Relaxed structures: MgCd4Se5

In MgCd4Se5, every Mg atom was replaced by Zn, Sn, Hg or Pb. Each began in the structure of MgCd4Se5, and the atoms and the lattice relaxed within its symmetry.

MgCd4Se5 (I-4), relaxed in r2SCAN+SOC:
{"group": "I-4", "cell": {"a": 9.634, "c": 6.094}, "sites": [["Cd", "8g", 0.1004, 0.2985, 0.4992], ["Mg", "2a", 0, 0, 0], ["Se", "2d", 0, 0.5, 0.75], ["Se", "8g", 0.0973, 0.8044, 0.2432]]}

ZnCd4Se5 (I-4), relaxed in r2SCAN+SOC:
{"group": "I-4", "cell": {"a": 9.535, "c": 6.043}, "sites": [["Cd", "8g", 0.1013, 0.2955, 0.5004], ["Se", "2d", 0, 0.5, 0.75], ["Se", "8g", 0.0931, 0.8096, 0.2333], ["Zn", "2a", 0, 0, 0]]}

SnCd4Se5 (I-4), relaxed in r2SCAN+SOC:
{"group": "I-4", "cell": {"a": 9.858, "c": 6.282}, "sites": [["Cd", "8g", 0.0998, 0.306, 0.4989], ["Se", "2d", 0, 0.5, 0.75], ["Se", "8g", 0.1077, 0.7887, 0.2717], ["Sn", "2a", 0, 0, 0]]}

HgCd4Se5 (I-4), relaxed in r2SCAN+SOC:
{"group": "I-4", "cell": {"a": 9.705, "c": 6.138}, "sites": [["Cd", "8g", 0.1, 0.3001, 0.5007], ["Hg", "2a", 0, 0, 0], ["Se", "2d", 0, 0.5, 0.75], ["Se", "8g", 0.1004, 0.799, 0.2511]]}

PbCd4Se5 (I-4), relaxed in HSE06:
{"group": "I-4", "cell": {"a": 9.91, "c": 6.307}, "sites": [["Cd", "8g", 0.099, 0.3063, 0.4986], ["Pb", "2a", 0, 0, 0], ["Se", "2d", 0, 0.5, 0.75], ["Se", "8g", 0.1097, 0.7861, 0.2749]]}

PbCd4Se5 (I-4), relaxed in r2SCAN+SOC:
{"group": "I-4", "cell": {"a": 9.883, "c": 6.297}, "sites": [["Cd", "8g", 0.0994, 0.3067, 0.4988], ["Pb", "2a", 0, 0, 0], ["Se", "2d", 0, 0.5, 0.75], ["Se", "8g", 0.1097, 0.7858, 0.2758]]}
